Relaxed point defects in Cu2SnTe3 (Imm2)

Each is one defect in a periodic cell, named by the atoms that it adds and removes. Nearby atoms may have rearranged, and its site needn't be the most stable one. Unless it was free, the lattice is the bulk crystal's, which may come from another functional.

One Cu vacancy (Cu15Sn8Te24), relaxed in r2SCAN+rVV10:
47
Lattice="8.6762 0 -6.0457 -17.3523 0 0 0 12.9136 0" pbc="T T T"
Cu 0 4.266 -6.041
Cu -8.676 8.541 -5.99
Cu -4.357 8.647 -6.045
Cu 4.357 8.647 -6.045
Cu 0 8.654 -6.042
Sn -4.34 0.01 -5.881
Sn 0 0.02 -5.88
Sn 4.34 0.01 -5.881
Sn -8.676 12.89 -5.839
Te -8.676 6.294 -4.746
Te -4.348 6.44 -4.723
Te 4.348 6.44 -4.723
Te 0 6.462 -4.688
Te -8.676 2.357 -4.478
Te -4.335 2.338 -4.354
Te 4.335 2.338 -4.354
Te -8.676 10.525 -4.365
Te -4.338 10.584 -4.368
Te 0 10.595 -4.368
Te 4.338 10.584 -4.368
Te 0 2.342 -4.347
Cu -10.795 2.214 -3.057
Cu -6.558 2.214 -3.057
Cu -2.177 2.25 -2.974
Cu 2.177 2.25 -2.974
Cu -10.842 10.718 -3.014
Cu -6.511 10.718 -3.014
Cu -2.169 10.714 -3.008
Cu 2.169 10.714 -3.008
Sn -10.808 6.465 -2.892
Sn -6.545 6.465 -2.892
Sn -2.195 6.413 -2.842
Sn 2.195 6.413 -2.842
Te -10.841 0.021 -1.699
Te -6.511 0.021 -1.699
Te -2.158 0.006 -1.68
Te 2.158 0.006 -1.68
Te -10.846 4.14 -1.357
Te -6.507 4.14 -1.357
Te -15.277 4.16 -1.279
Te -2.075 4.16 -1.279
Te -15.203 8.766 -1.349
Te -10.853 8.778 -1.34
Te -6.499 8.778 -1.34
Te -2.149 8.766 -1.349
Cu -13.044 4.237 -0.046
Cu -4.309 4.237 -0.046
